Relaxed structures: I41md TaP(101) on Fm-3m MgO(100)

4 cells of TaP(101) on 9 of MgO(100), with [010] along [01-3]; the film is strained by +3.1% and −2.6% in the plane and +0.1% along its normal. The learned potential PET-MAD placed the film on the substrate, for up to three pairs of terminations. DFT then relaxed up to 6 Å on each side of the interface, with the rest of the substrate held and the rest of the film rigid, and the same atoms of each slab alone.

The interface (81 Mg, 81 O, 32 P and 32 Ta atoms), relaxed in r2SCAN+rVV10:
226
Lattice="2.9591 5.9181 0 -11.8363 2.9591 0 0 0 44.8" pbc="T T F"
O -4.441 1.479 6.748
O -1.482 1.479 6.748
O -10.359 4.438 6.748
O -7.4 4.438 6.748
O -4.441 4.438 6.748
O -1.482 4.438 6.748
O 1.477 4.438 6.748
O -7.4 7.397 6.748
O -4.441 7.397 6.748
Mg -8.88 2.959 6.764
Mg -5.921 2.959 6.764
Mg -2.962 2.959 6.764
Mg -0.003 2.959 6.764
Mg -8.88 5.918 6.764
Mg -5.921 5.918 6.764
Mg -2.962 5.918 6.764
Mg -0.003 5.918 6.764
Mg 2.956 5.918 6.764
Mg -4.441 1.479 8.852
Mg -1.482 1.479 8.852
O -8.88 2.958 8.871
O -5.921 2.958 8.871
O -2.962 2.958 8.871
O -0.003 2.958 8.871
Mg -10.359 4.439 8.852
Mg -7.4 4.439 8.852
Mg -4.441 4.439 8.852
Mg -1.482 4.439 8.852
Mg 1.477 4.439 8.852
O -8.88 5.918 8.871
O -5.921 5.918 8.871
O -2.962 5.918 8.871
O -0.003 5.918 8.871
O 2.956 5.918 8.871
Mg -7.4 7.397 8.852
Mg -4.441 7.397 8.852
Mg -8.879 2.959 10.947
Mg -5.92 2.959 10.947
Mg -2.961 2.959 10.947
Mg -0.002 2.959 10.947
Mg -8.879 5.918 10.947
Mg -5.92 5.918 10.947
Mg -2.961 5.918 10.947
Mg -0.002 5.918 10.947
Mg 2.957 5.918 10.947
O -4.44 1.479 10.964
O -1.481 1.479 10.964
O -10.359 4.438 10.964
O -7.4 4.438 10.964
O -4.44 4.438 10.964
O -1.481 4.438 10.964
O 1.478 4.438 10.964
O -7.4 7.397 10.964
O -4.44 7.397 10.964
O 0 0 13.047
Mg -4.439 1.48 13.047
Mg -1.48 1.479 13.047
O -8.877 2.959 13.047
O -5.918 2.959 13.047
O -2.959 2.959 13.047
O 0 2.959 13.047
Mg -10.357 4.439 13.047
Mg -7.398 4.439 13.047
Mg -4.439 4.439 13.047
Mg -1.479 4.439 13.047
Mg 1.48 4.439 13.047
O -8.877 5.918 13.047
O -5.918 5.918 13.047
O -2.959 5.918 13.047
O 0 5.918 13.047
Mg -7.398 7.398 13.047
Mg -4.439 7.398 13.047
Mg 0 0 15.139
O -4.439 1.48 15.139
O -1.48 1.479 15.139
Mg -8.877 2.959 15.139
Mg -5.918 2.959 15.139
Mg -2.959 2.959 15.139
Mg 0 2.959 15.139
O -10.357 4.439 15.139
O -7.398 4.439 15.139
O -4.439 4.439 15.139
O -1.479 4.439 15.139
O 1.48 4.439 15.139
Mg -8.877 5.918 15.139
Mg -5.918 5.918 15.139
Mg -2.959 5.918 15.139
Mg 0 5.918 15.139
O -7.398 7.398 15.139
O -4.439 7.398 15.139
O 0 0 17.232
Mg -4.439 1.48 17.232
Mg -1.48 1.479 17.232
O -8.877 2.959 17.232
O -5.918 2.959 17.232
O -2.959 2.959 17.232
O 0 2.959 17.232
Mg -10.357 4.439 17.232
Mg -7.398 4.439 17.232
Mg -4.439 4.439 17.232
Mg -1.479 4.439 17.232
Mg 1.48 4.439 17.232
O -8.877 5.918 17.232
O -5.918 5.918 17.232
O -2.959 5.918 17.232
O 0 5.918 17.232
Mg -7.398 7.398 17.232
Mg -4.439 7.398 17.232
O -4.425 1.477 19.336
O -1.482 1.477 19.308
Mg -8.879 2.962 19.331
Mg -5.917 2.959 19.334
Mg -2.964 2.966 19.328
Mg 0.004 2.966 19.331
O -10.375 4.442 19.336
O -7.403 4.443 19.323
O -4.427 4.434 19.33
O -1.472 4.433 19.347
O 1.468 4.441 19.348
Mg -8.883 5.917 19.341
Mg -5.919 5.92 19.329
Mg -2.954 5.922 19.341
Mg -0.012 5.909 19.332
O -7.413 7.407 19.33
O -4.436 7.398 19.322
Mg -8.878 8.869 19.327
Mg -1.491 1.476 21.311
O -8.888 2.966 21.405
O -5.909 2.964 21.409
Mg -10.365 4.435 21.448
Mg -7.406 4.438 21.426
Mg -4.429 4.443 21.426
O -8.897 5.928 21.432
O -5.923 5.924 21.391
O -2.943 5.919 21.427
Mg -7.406 7.401 21.428
Mg -4.434 7.409 21.421
O -0.05 0.027 21.482
Mg -4.425 1.483 21.46
O -2.92 2.929 21.473
O -0.041 2.927 21.483
Mg -1.487 4.432 21.484
Mg 1.466 4.439 21.476
O 0.029 5.936 21.488
O -4.397 1.488 23.509
Mg -8.872 2.951 23.535
Mg -5.909 2.983 23.514
O -10.377 4.42 23.494
O -7.401 4.437 23.524
O -4.458 4.488 23.463
Mg -5.928 5.935 23.457
O -7.384 7.375 23.479
O -4.444 7.437 23.492
Mg 0.033 2.962 23.612
O -1.488 4.392 23.573
O 1.438 4.448 23.568
Mg -8.859 5.893 23.571
Mg -2.98 5.953 23.562
Mg -8.81 8.793 23.631
Mg -3.037 3.032 23.692
Mg -0.075 5.89 23.664
O -1.448 1.458 24.394
P -4.65 3.362 26.262
P -10.557 4.898 26.307
P -3.143 6.335 26.269
P -9.017 7.86 26.285
Ta -1.143 1.285 26.431
Ta 0.473 4.252 26.796
Ta -6.949 2.699 26.852
Ta -5.426 5.667 26.909
Ta -4.13 1.216 27.518
Ta -10.021 2.744 27.518
Ta -2.667 4.217 27.512
Ta -8.594 5.729 27.553
P -0.722 2.946 28.499
P 0.814 5.98 28.519
P -6.678 4.442 28.591
P -5.173 7.414 28.612
P -3.792 2.911 29.359
P -9.72 4.407 29.385
P -2.305 5.872 29.381
P -8.228 7.387 29.388
Ta -0.231 0.855 29.907
Ta -6.149 2.316 29.898
Ta 1.241 3.815 29.868
Ta -4.674 5.273 29.887
Ta -1.829 3.732 30.672
Ta -7.756 5.228 30.705
Ta -0.346 6.705 30.675
Ta -6.275 8.191 30.707
P 0.12 2.539 31.759
P -5.798 4.019 31.759
P 1.6 5.499 31.759
P -4.319 6.978 31.759
P -2.974 2.476 32.561
P -8.892 3.955 32.561
P -1.494 5.435 32.561
P -7.412 6.914 32.561
Ta -5.318 1.87 33.068
Ta -11.236 3.349 33.068
Ta -3.838 4.829 33.068
Ta -9.756 6.309 33.068
Ta -1.029 3.296 33.884
Ta -6.947 4.776 33.884
Ta 0.45 6.255 33.884
Ta -5.468 7.735 33.884
P 0.952 2.073 34.881
P -4.966 3.553 34.881
P 2.431 5.032 34.881
P -3.487 6.512 34.881
P -2.155 2.023 35.808
P -8.073 3.502 35.808
P -0.675 4.982 35.808
P -6.593 6.461 35.808
Ta -4.547 1.439 36.283
Ta -10.465 2.919 36.283
Ta -3.067 4.398 36.283
Ta -8.985 5.878 36.283
Ta -0.09 2.79 36.908
Ta -6.008 4.269 36.908
Ta 1.389 5.749 36.908
Ta -4.529 7.228 36.908
P -4.311 3.127 38.143
P -10.229 4.607 38.143
P -2.831 6.086 38.143
P -8.749 7.566 38.143

The strained slab of I41md TaP(101) alone (32 P and 32 Ta atoms), relaxed in r2SCAN+rVV10:
64
Lattice="2.9591 5.9181 0 -11.8363 2.9591 0 0 0 25.6" pbc="T T F"
P -4.667 3.394 6.866
P -10.585 4.873 6.866
P -3.187 6.353 6.866
P -9.105 7.832 6.866
Ta -1.039 1.24 7.461
Ta -6.957 2.719 7.461
Ta 0.441 4.199 7.461
Ta -5.478 5.678 7.461
Ta -4.176 1.259 8.136
Ta -10.094 2.739 8.136
Ta -2.697 4.218 8.136
Ta -8.615 5.697 8.136
P -0.775 2.978 9.205
P -6.693 4.458 9.205
P 0.705 5.937 9.205
P -5.213 7.417 9.205
P -3.84 2.927 9.997
P -9.759 4.406 9.997
P -2.361 5.886 9.997
P -8.279 7.365 9.997
Ta -0.282 0.849 10.52
Ta -6.2 2.328 10.52
Ta 1.197 3.808 10.52
Ta -4.721 5.287 10.52
Ta -1.885 3.75 11.322
Ta -7.804 5.23 11.322
Ta -0.406 6.709 11.322
Ta -6.324 8.189 11.322
P 0.069 2.544 12.392
P -5.849 4.024 12.392
P 1.549 5.504 12.392
P -4.369 6.983 12.392
P -3.024 2.481 13.194
P -8.943 3.96 13.194
P -1.545 5.44 13.194
P -7.463 6.919 13.194
Ta -5.368 1.875 13.701
Ta -11.286 3.354 13.701
Ta -3.889 4.834 13.701
Ta -9.807 6.314 13.701
Ta -1.08 3.301 14.517
Ta -6.998 4.781 14.517
Ta 0.4 6.26 14.517
Ta -5.518 7.74 14.517
P 0.901 2.078 15.515
P -5.017 3.558 15.515
P 2.381 5.037 15.515
P -3.537 6.517 15.515
P -2.205 2.028 16.441
P -8.124 3.507 16.441
P -0.726 4.987 16.441
P -6.644 6.466 16.441
Ta -4.597 1.444 16.917
Ta -10.516 2.924 16.917
Ta -3.118 4.403 16.917
Ta -9.036 5.883 16.917
Ta -0.141 2.795 17.541
Ta -6.059 4.274 17.541
Ta 1.339 5.754 17.541
Ta -4.579 7.233 17.541
P -4.361 3.132 18.776
P -10.28 4.612 18.776
P -2.882 6.091 18.776
P -8.8 7.571 18.776

The interface (81 Mg, 81 O, 32 P and 32 Ta atoms), relaxed in r2SCAN+rVV10:
226
Lattice="2.9591 5.9181 0 -11.8363 2.9591 0 0 0 44.8" pbc="T T F"
O -4.441 1.479 6.941
O -1.482 1.479 6.941
O -10.359 4.438 6.941
O -7.4 4.438 6.941
O -4.441 4.438 6.941
O -1.482 4.438 6.941
O 1.477 4.438 6.941
O -7.4 7.397 6.941
O -4.441 7.397 6.941
Mg -8.88 2.959 6.957
Mg -5.921 2.959 6.957
Mg -2.962 2.959 6.957
Mg -0.003 2.959 6.957
Mg -8.88 5.918 6.957
Mg -5.921 5.918 6.957
Mg -2.962 5.918 6.957
Mg -0.003 5.918 6.957
Mg 2.956 5.918 6.957
Mg -4.441 1.479 9.045
Mg -1.482 1.479 9.045
Mg -10.359 4.439 9.045
Mg -7.4 4.439 9.045
Mg -4.441 4.439 9.045
Mg -1.482 4.439 9.045
Mg 1.477 4.439 9.045
Mg -7.4 7.397 9.045
Mg -4.441 7.397 9.045
O -8.88 2.958 9.064
O -5.921 2.958 9.064
O -2.962 2.958 9.064
O -0.003 2.958 9.064
O -8.88 5.918 9.064
O -5.921 5.918 9.064
O -2.962 5.918 9.064
O -0.003 5.918 9.064
O 2.956 5.918 9.064
Mg -8.879 2.959 11.14
Mg -5.92 2.959 11.14
Mg -2.961 2.959 11.14
Mg -0.002 2.959 11.14
Mg -8.879 5.918 11.14
Mg -5.92 5.918 11.14
Mg -2.961 5.918 11.14
Mg -0.002 5.918 11.14
Mg 2.957 5.918 11.14
O -4.44 1.479 11.157
O -1.481 1.479 11.157
O -10.359 4.438 11.157
O -7.4 4.438 11.157
O -4.44 4.438 11.157
O -1.481 4.438 11.157
O 1.478 4.438 11.157
O -7.4 7.397 11.157
O -4.44 7.397 11.157
O 0 0 13.24
Mg -4.439 1.48 13.24
Mg -1.48 1.479 13.24
O -8.877 2.959 13.24
O -5.918 2.959 13.24
O -2.959 2.959 13.24
O 0 2.959 13.24
Mg -10.357 4.439 13.24
Mg -7.398 4.439 13.24
Mg -4.439 4.439 13.24
Mg -1.479 4.439 13.24
Mg 1.48 4.439 13.24
O -8.877 5.918 13.24
O -5.918 5.918 13.24
O -2.959 5.918 13.24
O 0 5.918 13.24
Mg -7.398 7.398 13.24
Mg -4.439 7.398 13.24
Mg 0 0 15.332
O -4.439 1.48 15.332
O -1.48 1.479 15.332
Mg -8.877 2.959 15.332
Mg -5.918 2.959 15.332
Mg -2.959 2.959 15.332
Mg 0 2.959 15.332
O -10.357 4.439 15.332
O -7.398 4.439 15.332
O -4.439 4.439 15.332
O -1.479 4.439 15.332
O 1.48 4.439 15.332
Mg -8.877 5.918 15.332
Mg -5.918 5.918 15.332
Mg -2.959 5.918 15.332
Mg 0 5.918 15.332
O -7.398 7.398 15.332
O -4.439 7.398 15.332
O 0 0 17.425
Mg -4.439 1.48 17.425
Mg -1.48 1.479 17.425
O -8.877 2.959 17.425
O -5.918 2.959 17.425
O -2.959 2.959 17.425
O 0 2.959 17.425
Mg -10.357 4.439 17.425
Mg -7.398 4.439 17.425
Mg -4.439 4.439 17.425
Mg -1.479 4.439 17.425
Mg 1.48 4.439 17.425
O -8.877 5.918 17.425
O -5.918 5.918 17.425
O -2.959 5.918 17.425
O 0 5.918 17.425
Mg -7.398 7.398 17.425
Mg -4.439 7.398 17.425
O -4.437 1.481 19.525
O -1.478 1.479 19.525
Mg -11.835 2.959 19.526
Mg -8.878 2.959 19.526
Mg -5.918 2.959 19.524
Mg -2.957 2.959 19.524
Mg 0.001 2.958 19.526
O -10.357 4.438 19.527
O -7.397 4.438 19.526
O -4.438 4.439 19.525
O -1.478 4.439 19.526
O 1.48 4.438 19.526
Mg -8.877 5.917 19.526
Mg -5.92 5.918 19.524
Mg -2.957 5.919 19.524
Mg 0 5.918 19.525
O -7.398 7.397 19.526
O -4.439 7.398 19.524
O 0 0.001 21.629
Mg -4.435 1.484 21.63
Mg -1.477 1.478 21.624
O -8.877 2.956 21.627
O -5.918 2.959 21.623
O -2.954 2.96 21.625
O 0 2.957 21.63
Mg -10.355 4.438 21.635
Mg -7.397 4.436 21.629
Mg -4.438 4.441 21.62
Mg -1.476 4.439 21.631
Mg 1.48 4.438 21.625
O -8.876 5.917 21.626
O -5.918 5.918 21.626
O -2.958 5.922 21.622
O 0.003 5.92 21.627
Mg -7.398 7.396 21.633
Mg -4.44 7.399 21.619
O -4.436 1.487 23.736
O -1.483 1.487 23.749
Mg -11.824 2.955 23.731
Mg -8.881 2.957 23.733
Mg -5.912 2.962 23.725
Mg -2.953 2.966 23.731
Mg 0.004 2.962 23.736
O -10.348 4.434 23.744
O -7.395 4.43 23.741
O -4.426 4.437 23.718
O -1.48 4.447 23.74
O 1.483 4.445 23.723
Mg -8.871 5.906 23.727
Mg -5.931 5.915 23.732
Mg -2.95 5.922 23.711
Mg -0.012 5.922 23.732
O -7.402 7.39 23.748
O -4.446 7.392 23.73
P -0.711 0.681 26.473
P -6.588 2.166 26.467
P 0.77 3.656 26.473
P -5.091 5.147 26.468
P -0.788 6.533 27.144
P -6.717 8.024 27.147
P -2.269 3.576 27.154
P -8.196 5.065 27.151
Ta -4.607 3.005 27.718
Ta -10.542 4.47 27.703
Ta -3.126 5.957 27.731
Ta -9.063 7.421 27.716
Ta -7.739 2.937 28.443
Ta -1.818 1.462 28.462
Ta -0.347 4.428 28.472
Ta -6.267 5.901 28.452
P -5.777 1.738 29.582
P -11.69 3.211 29.578
P -4.302 4.692 29.58
P -10.216 6.168 29.577
P -1.463 3.147 30.384
P -7.377 4.621 30.377
P 0.02 6.107 30.386
P -5.895 7.581 30.378
Ta -3.813 2.545 30.912
Ta -9.728 4.019 30.91
Ta -2.334 5.504 30.909
Ta -8.249 6.979 30.907
Ta -0.986 1.015 31.713
Ta -6.904 2.494 31.713
Ta 0.494 3.974 31.713
Ta -5.424 5.454 31.713
P -4.939 1.274 32.772
P -10.858 2.753 32.772
P -3.46 4.233 32.772
P -9.378 5.713 32.772
P -0.582 2.673 33.581
P -6.5 4.152 33.581
P 0.898 5.632 33.581
P -5.021 7.111 33.581
Ta -2.946 2.074 34.038
Ta -8.864 3.553 34.038
Ta -1.466 5.033 34.038
Ta -7.385 6.512 34.038
Ta -0.147 0.54 34.941
Ta -6.065 2.019 34.941
Ta 1.333 3.499 34.941
Ta -4.585 4.978 34.941
P -2.58 3.753 35.83
P -8.499 5.232 35.83
P -1.101 6.712 35.83
P -7.019 8.191 35.83
P 0.211 2.226 36.932
P -5.707 3.706 36.932
P 1.691 5.186 36.932
P -4.227 6.665 36.932
Ta -2.237 1.698 37.21
Ta -8.156 3.178 37.21
Ta -0.758 4.657 37.21
Ta -6.676 6.137 37.21
Ta -4.98 1.433 37.894
Ta -10.898 2.913 37.894
Ta -3.501 4.392 37.894
Ta -9.419 5.872 37.894

The strained slab of I41md TaP(101) alone (32 P and 32 Ta atoms), relaxed in r2SCAN+rVV10:
64
Lattice="2.9591 5.9181 0 -11.8363 2.9591 0 0 0 25.6" pbc="T T F"
P -0.736 0.708 7.086
P -6.654 2.187 7.086
P 0.744 3.667 7.086
P -5.174 5.146 7.086
P -2.309 3.588 7.8
P -8.227 5.067 7.8
P -0.829 6.547 7.8
P -6.747 8.027 7.8
Ta -4.655 3.004 8.345
Ta -10.573 4.484 8.345
Ta -3.175 5.963 8.345
Ta -9.094 7.443 8.345
Ta -1.851 1.467 9.093
Ta -7.769 2.946 9.093
Ta -0.372 4.426 9.093
Ta -6.29 5.905 9.093
P 0.11 0.26 10.213
P -5.808 1.74 10.213
P 1.59 3.22 10.213
P -4.329 4.699 10.213
P -1.492 3.152 11.018
P -7.41 4.632 11.018
P -0.013 6.112 11.018
P -5.931 7.591 11.018
Ta -3.845 2.55 11.548
Ta -9.763 4.03 11.548
Ta -2.366 5.509 11.548
Ta -8.284 6.989 11.548
Ta -1.021 1.024 12.351
Ta -6.939 2.503 12.351
Ta 0.458 3.983 12.351
Ta -5.46 5.462 12.351
P -4.975 1.282 13.41
P -10.893 2.762 13.41
P -3.495 4.242 13.41
P -9.414 5.721 13.41
P -0.617 2.681 14.219
P -6.535 4.161 14.219
P 0.862 5.641 14.219
P -5.056 7.12 14.219
Ta -2.981 2.082 14.676
Ta -8.9 3.562 14.676
Ta -1.502 5.041 14.676
Ta -7.42 6.521 14.676
Ta -0.182 0.548 15.579
Ta -6.1 2.028 15.579
Ta 1.297 3.507 15.579
Ta -4.621 4.987 15.579
P -2.616 3.761 16.468
P -8.534 5.241 16.468
P -1.136 6.72 16.468
P -7.055 8.2 16.468
P 0.176 2.235 17.57
P -5.742 3.715 17.57
P 1.655 5.194 17.57
P -4.263 6.674 17.57
Ta -2.273 1.707 17.848
Ta -8.191 3.186 17.848
Ta -0.793 4.666 17.848
Ta -6.712 6.145 17.848
Ta -5.016 1.442 18.532
Ta -10.934 2.921 18.532
Ta -3.536 4.401 18.532
Ta -9.454 5.88 18.532
